Relaxed structures from a DFT study of one Pd atom on free-standing monolayer 1H-MoTe2 with one Te vacancy in the upper face

They can include metastable forms and reference structures, such as a clean host or a free molecule. Learned potentials proposed many of the starting structures, and made any amorphous part.

A slab (Mo21PdTe41), relaxed in r2SCAN+rVV10:
63
Lattice="15.928 3.0653 0 -10.6187 12.2614 0 0 0 18" pbc="T T F"
Pd 5.303 13.215 6.46
Te 0 0.161 7.624
Te 3.407 12.177 7.788
Te 7.201 12.182 7.794
Te -1.802 3.055 7.886
Te 1.801 3.053 7.89
Te 5.323 3.078 7.94
Te 8.852 3.079 7.942
Te 12.397 3.111 7.859
Te -3.54 6.126 7.931
Te -0.004 6.119 7.922
Te 3.54 6.121 7.941
Te 10.61 6.142 7.938
Te -5.271 9.195 7.904
Te -1.767 9.19 7.927
Te 1.754 9.163 7.919
Te 5.306 9.177 7.91
Te 8.858 9.172 7.928
Te -7.087 12.306 7.854
Te -3.55 12.27 7.929
Te -0.045 12.262 7.904
Te 7.08 6.131 7.957
Mo 5.3 13.424 9.436
Mo 1.651 0.937 9.585
Mo 14.28 4.01 9.585
Mo -7.086 10.266 9.634
Mo 1.773 13.329 9.634
Mo 5.278 1.027 9.71
Mo -0.004 4.031 9.672
Mo 3.537 4.068 9.727
Mo 7.087 4.087 9.748
Mo 10.652 4.098 9.715
Mo -1.77 7.142 9.724
Mo 1.763 7.137 9.73
Mo 12.392 7.139 9.723
Mo -5.316 7.157 9.719
Mo 5.299 7.157 9.737
Mo 8.852 7.158 9.748
Mo -3.537 10.223 9.72
Mo 0.007 10.221 9.712
Mo 3.545 10.215 9.684
Mo 7.062 10.219 9.691
Mo -1.779 13.29 9.726
Te 3.636 12.404 11.347
Te 6.969 12.414 11.343
Te 12.525 3.067 11.447
Te -1.715 2.939 11.455
Te 1.712 2.933 11.451
Te 5.299 3.05 11.531
Te 8.887 3.067 11.526
Te -3.54 6.123 11.517
Te -0.005 6.072 11.498
Te 3.523 6.11 11.53
Te 7.073 6.139 11.54
Te 10.636 6.125 11.534
Te -5.357 9.23 11.482
Te -1.764 9.198 11.513
Te 1.784 9.213 11.505
Te 5.3 9.23 11.509
Te 8.827 9.237 11.519
Te -7.211 12.261 11.45
Te -3.564 12.267 11.514
Te 0.044 12.291 11.481

A slab (Mo21PdTe41), relaxed in r2SCAN+rVV10:
63
Lattice="15.928 3.0653 0 -10.6187 12.2614 0 0 0 18" pbc="T T F"
Pd -8.701 11.153 6.306
Te 15.921 3.067 7.8
Te -1.791 3.035 8.035
Te 1.778 3.018 8.037
Te 12.409 3.101 8.042
Te -7.108 12.308 8.027
Te 3.579 12.272 8.032
Te 7.018 12.264 8.033
Te 5.323 3.077 8.09
Te 8.856 3.077 8.094
Te -3.549 6.127 8.078
Te -0.001 6.126 8.066
Te 3.537 6.111 8.092
Te 7.077 6.134 8.11
Te 10.607 6.139 8.089
Te -5.322 9.203 8.058
Te -1.773 9.199 8.077
Te 1.779 9.199 8.082
Te 5.3 9.176 8.089
Te 8.835 9.197 8.09
Te -3.539 12.273 8.079
Te 0.005 12.268 8.065
Mo 1.6 0.931 9.754
Mo -0.004 4.034 9.817
Mo 14.304 4.011 9.755
Mo -7.122 10.243 9.814
Mo 1.816 13.309 9.818
Mo 5.289 13.473 9.754
Mo 5.303 1.038 9.872
Mo 3.524 4.048 9.872
Mo 7.086 4.088 9.899
Mo 10.646 4.097 9.873
Mo -1.773 7.143 9.865
Mo 1.767 7.143 9.875
Mo 5.293 7.143 9.899
Mo 12.393 7.134 9.866
Mo -5.321 7.164 9.871
Mo 8.85 7.164 9.897
Mo -3.556 10.225 9.864
Mo 0.006 10.227 9.867
Mo 3.557 10.244 9.866
Mo 7.052 10.217 9.878
Mo -1.76 13.288 9.876
Te 1.696 2.933 11.61
Te -1.714 2.951 11.609
Te 12.529 3.077 11.607
Te -0.007 6.079 11.64
Te -5.359 9.228 11.64
Te -7.212 12.272 11.594
Te 0.049 12.288 11.643
Te 3.607 12.38 11.614
Te 6.993 12.377 11.591
Te 5.298 3.055 11.685
Te 8.884 3.062 11.679
Te -3.539 6.122 11.66
Te 3.51 6.094 11.677
Te 7.077 6.135 11.694
Te 10.637 6.13 11.682
Te -1.774 9.199 11.654
Te 1.778 9.21 11.659
Te 5.294 9.208 11.685
Te 8.835 9.229 11.68
Te -3.55 12.264 11.665

A slab (Mo21PdTe41), relaxed in r2SCAN+rVV10:
63
Lattice="15.928 3.0653 0 -10.6187 12.2614 0 0 0 18" pbc="T T F"
Pd 3.422 14.236 6.307
Te 0.032 0.022 7.803
Te -1.754 3.04 8.033
Te 1.817 3.045 8.043
Te 12.448 3.129 8.033
Te -7.07 12.311 8.036
Te 3.618 12.281 8.029
Te 7.058 12.294 8.038
Te 5.348 3.087 8.089
Te 8.882 3.092 8.091
Te -3.516 6.137 8.083
Te 0.03 6.139 8.066
Te 3.572 6.135 8.093
Te 7.109 6.147 8.11
Te 10.632 6.164 8.09
Te -5.288 9.216 8.067
Te -1.741 9.213 8.078
Te 1.805 9.206 8.08
Te 5.338 9.196 8.091
Te 8.859 9.224 8.092
Te -3.513 12.287 8.079
Te 0.036 12.284 8.059
Mo 1.658 0.95 9.758
Mo 0.026 4.05 9.819
Mo 14.358 4.024 9.756
Mo -7.098 10.264 9.818
Mo 1.838 13.322 9.817
Mo 5.34 13.493 9.756
Mo 5.317 1.043 9.866
Mo -3.499 4.075 9.866
Mo 3.561 4.076 9.874
Mo 7.114 4.096 9.897
Mo 10.658 4.125 9.878
Mo -5.291 7.175 9.875
Mo -1.74 7.158 9.867
Mo 1.795 7.158 9.876
Mo 5.332 7.162 9.899
Mo 8.875 7.188 9.898
Mo -3.521 10.241 9.866
Mo 0.039 10.243 9.866
Mo 3.582 10.232 9.873
Mo 7.079 10.267 9.873
Mo -1.73 13.304 9.873
Te -1.675 2.963 11.615
Te 1.737 2.955 11.607
Te 12.557 3.097 11.592
Te 0.025 6.091 11.643
Te -5.326 9.244 11.641
Te -7.18 12.286 11.61
Te 0.076 12.303 11.641
Te 3.64 12.387 11.597
Te 7.027 12.408 11.611
Te 5.326 3.066 11.682
Te 8.909 3.077 11.68
Te -3.506 6.132 11.66
Te 3.546 6.119 11.68
Te 7.11 6.146 11.693
Te 10.662 6.154 11.684
Te -1.741 9.213 11.655
Te 1.803 9.219 11.666
Te 5.332 9.227 11.685
Te 8.857 9.255 11.678
Te -3.522 12.281 11.661

A slab (Mo21PdTe41), relaxed in r2SCAN+rVV10:
63
Lattice="15.928 3.0653 0 -10.6187 12.2614 0 0 0 18" pbc="T T F"
Pd -0.001 2.212 6.307
Te 5.309 15.32 7.801
Te -1.797 3.018 8.027
Te 1.795 3.012 8.032
Te 12.423 3.098 8.036
Te -7.11 12.291 8.031
Te 3.575 12.259 8.035
Te 7.035 12.262 8.042
Te 5.329 3.069 8.089
Te 8.865 3.074 8.092
Te -3.552 6.126 8.079
Te -0.001 6.117 8.057
Te 3.544 6.12 8.09
Te 7.076 6.128 8.109
Te 10.6 6.138 8.09
Te -5.32 9.198 8.064
Te -1.772 9.193 8.077
Te 1.776 9.191 8.078
Te 5.306 9.183 8.088
Te 8.833 9.197 8.093
Te -3.548 12.269 8.082
Te 0.003 12.264 8.065
Mo 1.614 0.91 9.754
Mo -0.003 4.038 9.814
Mo 14.32 3.987 9.754
Mo -7.127 10.246 9.818
Mo 1.815 13.307 9.817
Mo 5.3 13.448 9.756
Mo 5.276 1.024 9.865
Mo 3.551 4.065 9.877
Mo 7.093 4.079 9.898
Mo 10.658 4.094 9.871
Mo -1.77 7.136 9.864
Mo 1.764 7.137 9.871
Mo 5.297 7.149 9.897
Mo 12.376 7.14 9.872
Mo -5.32 7.16 9.875
Mo 8.843 7.159 9.898
Mo -3.553 10.22 9.866
Mo 0.007 10.221 9.865
Mo 3.551 10.232 9.865
Mo 7.055 10.237 9.873
Mo -1.762 13.287 9.874
Te -1.715 2.946 11.594
Te 1.71 2.934 11.591
Te 12.538 3.068 11.609
Te -0.005 6.073 11.64
Te -5.358 9.226 11.642
Te -7.218 12.262 11.613
Te 0.046 12.282 11.64
Te 3.608 12.368 11.609
Te 6.997 12.378 11.606
Te 5.304 3.047 11.684
Te 8.893 3.06 11.677
Te -3.539 6.121 11.665
Te 3.516 6.103 11.68
Te 7.074 6.128 11.693
Te 10.631 6.127 11.684
Te -1.772 9.192 11.654
Te 1.775 9.202 11.659
Te 5.298 9.213 11.681
Te 8.832 9.228 11.678
Te -3.558 12.263 11.659

A slab (Mo21PdTe41), relaxed in r2SCAN+rVV10:
63
Lattice="15.928 3.0653 0 -10.6187 12.2614 0 0 0 18" pbc="T T F"
Te -0.002 0 7.157
Te -1.785 3.062 7.165
Te 1.783 3.059 7.167
Te 8.848 3.071 7.232
Te 12.385 3.082 7.167
Te -3.544 6.131 7.225
Te -0.002 6.124 7.247
Te 3.541 6.128 7.232
Te 7.077 6.132 7.243
Te -5.318 9.2 7.246
Te -1.772 9.196 7.224
Te 1.769 9.195 7.225
Te 8.843 9.195 7.232
Te -7.077 12.276 7.165
Te -3.54 12.265 7.225
Te 0.004 12.266 7.247
Te 3.547 12.252 7.165
Te 7.064 12.253 7.167
Te 5.309 3.065 7.258
Te 10.617 6.133 7.258
Te 5.306 9.196 7.257
Mo 1.768 1.018 8.935
Mo 14.16 4.089 8.935
Mo 5.304 13.286 8.935
Mo -0.002 4.019 8.99
Mo -3.506 4.087 9.021
Mo 3.503 4.082 9.024
Mo 7.094 4.093 9.041
Mo 10.639 4.061 9.024
Mo -5.316 7.135 9.029
Mo 5.304 7.137 9.041
Mo -1.79 7.157 9.025
Mo 1.786 7.158 9.029
Mo 8.834 7.165 9.041
Mo -3.529 10.233 9.025
Mo 0.004 10.2 9.026
Mo 3.519 10.25 9.021
Mo -7.14 10.252 8.99
Mo 7.089 10.252 9.023
Mo -5.329 13.253 9.021
Mo -1.785 13.297 9.029
Mo 1.827 13.319 8.99
Pd 15.926 3.065 10.632
Te -1.729 2.992 10.797
Te 1.725 2.985 10.795
Te 5.294 3.053 10.808
Te 8.867 3.065 10.834
Te 12.478 3.069 10.796
Te -3.538 6.122 10.828
Te -0.003 6.092 10.785
Te 3.526 6.115 10.834
Te 7.077 6.132 10.843
Te 10.635 6.126 10.808
Te -5.344 9.218 10.785
Te -1.772 9.196 10.827
Te 1.774 9.204 10.828
Te 5.303 9.215 10.808
Te 8.838 9.215 10.834
Te -7.167 12.262 10.797
Te -3.551 12.263 10.828
Te 0.033 12.28 10.785
Te 3.581 12.336 10.798
Te 7.029 12.339 10.796

A slab (Mo21PdTe41), relaxed in r2SCAN+rVV10:
63
Lattice="15.928 3.0653 0 -10.6187 12.2614 0 0 0 18" pbc="T T F"
Te -10.339 12.304 6.929
Te 12.048 3.008 7.014
Te -6.936 12.244 7.106
Te -0.14 12.17 7.147
Te 7.202 12.261 7.098
Te 8.702 3.061 7.201
Te -5.229 9.149 7.246
Te -3.547 12.233 7.234
Te 3.572 12.521 7.243
Te 1.766 3.095 7.283
Te 5.26 3.106 7.266
Te -3.494 6.055 7.308
Te 3.522 6.183 7.305
Te 7.041 6.196 7.279
Te 10.619 6.184 7.27
Te -1.744 9.114 7.297
Te 1.788 9.248 7.288
Te 8.858 9.227 7.28
Te 5.292 9.311 7.273
Te -0.005 6.038 7.357
Te -1.822 2.655 7.627
Mo 14.153 2.798 8.701
Mo 1.958 0.941 8.909
Mo 1.467 13.303 8.937
Mo 5.671 13.491 8.879
Mo 10.431 4.114 8.987
Mo -7.03 10.246 8.974
Mo 7.087 10.342 9.039
Mo 3.545 10.4 9.029
Mo -5.308 13.276 9.025
Mo -1.806 13.27 9.021
Mo 3.531 4.116 9.088
Mo 7.031 4.12 9.055
Mo -5.276 7.137 9.079
Mo -1.764 7.091 9.127
Mo 1.763 7.2 9.102
Mo 8.825 7.187 9.072
Mo 5.291 7.251 9.077
Mo -3.509 10.209 9.053
Mo -0.007 10.241 9.064
Mo 0.019 4.016 9.19
Mo 12.351 7.147 9.158
Pd -0.234 0.964 10.254
Te 3.63 12.702 10.6
Te 12.316 3.167 10.681
Te 8.777 3.053 10.841
Te -5.297 9.214 10.826
Te 1.816 9.319 10.849
Te 8.822 9.254 10.849
Te 5.287 9.364 10.834
Te -7.068 12.228 10.828
Te -3.555 12.263 10.836
Te 7.128 12.424 10.847
Te 1.827 2.936 10.885
Te 5.299 3.064 10.852
Te -3.544 6.126 10.944
Te 0.036 6.121 10.927
Te 10.552 6.109 10.869
Te 3.538 6.183 10.88
Te 7.039 6.181 10.859
Te -1.753 9.187 10.87
Te -0.061 12.279 10.877
Te -1.77 3.073 11.071

A slab (Mo21PdTe41), relaxed in r2SCAN+rVV10:
63
Lattice="15.928 3.0653 0 -10.6187 12.2614 0 0 0 18" pbc="T T F"
Te -1.779 3.635 6.77
Te 1.766 3.099 7.246
Te 7.174 12.188 7.215
Te 5.291 3.06 7.347
Te 10.607 6.065 7.32
Te 3.555 6.186 7.334
Te -3.574 6.264 7.313
Te 0.065 6.34 7.26
Te 8.854 9.178 7.333
Te -1.768 9.28 7.34
Te -7.048 12.233 7.257
Te 5.328 15.27 7.281
Te 8.829 3.036 7.397
Te 7.075 6.128 7.38
Te -5.299 9.222 7.352
Te 5.297 9.23 7.394
Te 1.8 9.29 7.4
Te -3.557 12.283 7.388
Te -0.054 12.262 7.369
Te 3.494 12.304 7.492
Te 12.424 3.052 7.567
Pd 14.334 4.809 8.453
Mo -0.094 4.208 8.921
Mo 1.796 0.947 8.974
Mo -3.44 4.069 8.958
Mo 3.511 4.126 9.093
Mo -5.342 7.169 9.137
Mo -1.738 7.221 9.091
Mo 1.798 7.21 9.148
Mo 8.89 7.158 9.137
Mo -7.116 10.213 9.117
Mo 7.117 10.226 9.146
Mo 5.534 13.166 9.103
Mo -5.389 13.265 9.146
Mo 7.051 4.064 9.164
Mo 10.551 4.077 9.219
Mo 5.308 7.168 9.167
Mo -3.542 10.232 9.165
Mo -0.025 10.246 9.193
Mo 3.559 10.255 9.217
Mo -1.794 13.267 9.215
Mo 1.558 13.213 9.288
Mo 3.764 14.858 9.642
Te -1.714 2.935 10.729
Te 1.643 3.025 10.74
Te -3.501 6.083 10.822
Te 5.219 3.064 10.923
Te -0.002 6.122 10.861
Te 3.527 6.125 10.943
Te 7.101 6.135 10.935
Te 10.717 6.161 10.887
Te -5.333 9.206 10.93
Te -7.23 12.245 10.922
Te 8.769 3.058 11.003
Te -1.795 9.179 10.962
Te 1.776 9.224 10.985
Te 5.347 9.21 10.97
Te 8.868 9.182 10.954
Te -3.629 12.265 10.965
Te 7.141 12.25 11.009
Te 3.629 12.394 11
Te -0.119 12.189 11.093
Te 12.182 2.967 11.23

A slab (Mo21PdTe41), relaxed in r2SCAN+rVV10:
63
Lattice="15.928 3.0653 0 -10.6187 12.2614 0 0 0 18" pbc="T T F"
Te 0.066 0.278 6.954
Te 1.799 3.31 7.137
Te 3.286 11.993 7.095
Te -1.782 3.187 7.217
Te -0.166 12.194 7.225
Te 12.456 3.055 7.345
Te -0.025 6.205 7.307
Te -5.209 9.108 7.269
Te 1.694 9.139 7.29
Te 5.347 9.145 7.283
Te 7.166 12.176 7.278
Te 5.298 3.038 7.355
Te 8.855 3.03 7.385
Te -3.539 6.089 7.37
Te 7.12 6.089 7.383
Te 10.651 6.083 7.354
Te 3.573 6.175 7.368
Te 8.893 9.148 7.39
Te -1.806 9.179 7.372
Te -7.166 12.204 7.394
Te -3.61 12.239 7.378
Pd 4.031 14.044 8.539
Mo 1.605 1.401 8.929
Mo 14.445 4.375 9.027
Mo -9.332 11.113 8.987
Mo 1.538 13.124 9.037
Mo -0.001 4.143 9.064
Mo 3.52 4.088 9.116
Mo 1.732 7.159 9.136
Mo -6.899 9.974 9.125
Mo 3.529 10.048 9.051
Mo -0.022 10.24 9.122
Mo 7.046 10.156 9.119
Mo 5.24 1.012 9.152
Mo 7.06 4.04 9.17
Mo 10.649 4.075 9.151
Mo -1.774 7.125 9.154
Mo 8.914 7.098 9.173
Mo 12.437 7.088 9.156
Mo -5.258 7.153 9.167
Mo 5.358 7.167 9.151
Mo -3.588 10.187 9.167
Mo -1.791 13.221 9.159
Te 3.657 12.317 10.506
Te 12.618 3.053 10.746
Te -7.384 12.225 10.761
Te 8.88 3.028 10.942
Te 1.696 3.111 10.94
Te 0 6.134 10.938
Te 3.544 6.136 10.909
Te -1.771 9.187 10.931
Te 1.76 9.208 10.922
Te 5.298 9.2 10.941
Te 8.851 9.183 10.923
Te 7.048 12.27 10.885
Te 5.252 3.038 10.952
Te -1.653 3.074 10.978
Te -3.519 6.074 10.955
Te 7.104 6.099 10.954
Te 10.676 6.067 10.975
Te -5.252 9.133 11.046
Te -3.619 12.247 10.95
Te -0.046 12.231 10.99
